Relaxed point defects in PaGe (Pnma)

Each is one defect in a periodic cell, named by the atoms that it adds and removes. Nearby atoms may have rearranged, and its site needn't be the most stable one. Unless it was free, the lattice is the bulk crystal's, which may come from another functional.

One Pa vacancy (Ge24Pa23), relaxed in r2SCAN:
47
Lattice="-7.6897 0 5.6961 -15.3795 0 0 0 -12.531 0" pbc="T T T"
Pa -6.204 -11.487 0.648
Ge -11.844 -9.421 0.81
Pa -13.874 -7.272 0.819
Pa -6.228 -7.292 0.798
Pa -13.874 -3.171 0.819
Pa -6.228 -3.15 0.798
Ge -11.844 -1.022 0.81
Ge -4.15 -9.376 0.881
Ge -4.15 -1.067 0.881
Ge -11.76 -5.221 0.99
Ge -4.124 -5.221 0.984
Ge -15.598 -9.446 1.798
Ge -7.957 -9.433 1.815
Ge -15.598 -0.997 1.798
Ge -7.957 -1.01 1.815
Pa -17.745 -11.487 1.894
Pa -10.059 -11.487 1.91
Ge -15.687 -5.221 1.91
Ge -7.99 -5.221 1.922
Pa -17.75 -7.331 2.026
Pa -10.037 -7.35 2.039
Pa -17.75 -3.111 2.026
Pa -10.037 -3.093 2.039
Pa -12.986 -9.355 3.519
Pa -12.986 -1.087 3.519
Ge -15.069 -11.487 3.633
Pa -5.283 -9.414 3.611
Pa -5.283 -1.029 3.611
Ge -7.366 -11.487 3.692
Pa -12.976 -5.221 3.666
Pa -5.298 -5.221 3.697
Ge -15.077 -7.292 3.787
Ge -7.365 -7.341 3.823
Ge -15.077 -3.151 3.787
Ge -7.365 -3.102 3.823
Ge -18.869 -11.487 4.61
Ge -11.255 -11.487 4.587
Ge -18.9 -7.323 4.734
Ge -11.223 -7.329 4.739
Ge -18.9 -3.119 4.734
Ge -11.223 -3.114 4.739
Pa -16.813 -9.419 4.796
Pa -9.152 -9.433 4.827
Pa -16.813 -1.023 4.796
Pa -9.152 -1.009 4.827
Pa -16.832 -5.221 4.897
Pa -9.138 -5.221 4.888

One Ge vacancy (Ge23Pa24, net moment 8.5 μB), relaxed in r2SCAN:
47
Lattice="-7.6897 0 5.6961 -15.3795 0 0 0 -12.531 0" pbc="T T T"
Pa -13.911 -11.487 0.817
Pa -6.25 -11.487 0.78
Pa -13.909 -7.319 0.806
Pa -6.235 -7.323 0.797
Pa -13.909 -3.124 0.806
Pa -6.235 -3.12 0.797
Ge -4.146 -9.409 0.928
Ge -4.168 -5.221 0.944
Ge -4.146 -1.033 0.928
Ge -11.82 -9.398 0.966
Ge -11.837 -5.221 0.968
Ge -11.82 -1.045 0.966
Ge -15.67 -9.434 1.945
Ge -7.991 -9.392 1.916
Ge -15.679 -5.221 1.865
Ge -7.975 -5.221 1.887
Ge -7.991 -1.051 1.916
Ge -15.67 -1.009 1.945
Pa -17.755 -11.487 2.044
Pa -10.063 -11.487 2.046
Pa -17.773 -7.304 2.013
Pa -10.071 -7.304 2.034
Pa -17.773 -3.139 2.013
Pa -10.071 -3.139 2.034
Pa -5.304 -9.408 3.641
Pa -5.304 -1.035 3.641
Pa -13.084 -9.492 3.66
Pa -13.003 -5.221 3.662
Pa -5.242 -5.221 3.678
Pa -13.084 -0.95 3.66
Ge -7.394 -11.487 3.814
Ge -15.088 -7.304 3.783
Ge -7.374 -7.278 3.802
Ge -7.374 -3.165 3.802
Ge -15.088 -3.138 3.783
Ge -11.28 -7.373 4.709
Ge -11.28 -3.07 4.709
Ge -18.918 -11.487 4.757
Ge -11.202 -11.487 4.759
Ge -18.869 -7.386 4.75
Ge -18.869 -3.057 4.75
Pa -16.735 -9.496 4.861
Pa -9.123 -9.385 4.903
Pa -16.849 -5.221 4.872
Pa -9.202 -5.221 4.873
Pa -9.123 -1.058 4.903
Pa -16.735 -0.947 4.861
